Relaxed surfaces of Ti4N5 (I4/m)

Miller indices refer to the conventional cell with roughly a = 6.6 Å, c = 4.1 Å. A slab's termination, or an adsorbate's site, needn't be the most stable one. Unless it was free, the lattice is the bulk crystal's, which may come from another functional.

A (100) slab (40 N and 32 Ti atoms), relaxed in PBEsol:
72
Lattice="7.7783 0 0 3.4164 6.9879 0 0 0 27.8967" pbc="T T F"
N 0.205 0.128 7.389
Ti 1.645 1.027 8.015
N 8.471 2.921 8.081
Ti 7.489 4.675 8.133
N 6.345 6.327 8.081
N 3.473 2.168 8.502
N 8.987 5.61 8.512
Ti 4.387 0.396 8.878
Ti 2.283 3.767 8.878
Ti 10.656 6.651 8.963
N 6.077 1.381 9.369
N 3.909 4.853 9.369
Ti 4.917 3.069 9.502
N 1.049 0.655 9.844
N 6.633 4.14 9.813
Ti 7.792 2.444 9.916
Ti 5.618 5.927 9.916
N 3.883 0.009 10.647
N 1.713 3.485 10.647
Ti 5.58 0.979 11.387
N 4.541 2.835 11.35
Ti 3.33 4.583 11.387
N 10.144 6.332 11.383
N 7.287 2.11 11.867
N 5.096 5.619 11.867
Ti 0.571 0.356 12.065
Ti 6.173 3.853 12.113
Ti 8.897 3.119 12.577
Ti 6.71 6.623 12.577
N 2.216 1.383 12.689
N 7.805 4.872 12.682
N 4.945 0.658 13.255
Ti 3.937 2.457 13.258
N 2.763 4.153 13.255
Ti 9.53 5.949 13.267
N 5.594 3.492 13.939
N 0.003 0.002 13.958
Ti 1.661 1.037 14.639
N 8.431 2.836 14.641
Ti 7.262 4.533 14.629
N 6.251 6.329 14.641
N 3.381 2.11 15.208
N 8.987 5.61 15.215
Ti 4.478 0.375 15.32
Ti 2.304 3.859 15.32
Ti 5.027 3.138 15.832
Ti 10.619 6.629 15.783
N 6.089 1.384 16.03
N 3.917 4.862 16.03
N 1.056 0.659 16.546
Ti 7.796 2.515 16.509
N 6.648 4.15 16.514
Ti 5.684 5.899 16.509
N 3.884 0.009 17.25
N 1.714 3.485 17.25
Ti 5.583 1.05 17.981
Ti 3.395 4.555 17.981
N 4.548 2.839 18.052
N 10.159 6.342 18.083
Ti 0.681 0.425 18.394
N 7.298 2.113 18.528
N 5.104 5.629 18.528
Ti 6.136 3.83 18.933
Ti 8.989 3.098 19.019
Ti 6.731 6.714 19.019
N 2.124 1.326 19.395
N 7.805 4.872 19.385
N 4.905 0.573 19.816
N 2.669 4.155 19.816
Ti 9.303 5.807 19.764
Ti 3.953 2.467 19.881
N 5.392 3.366 20.508
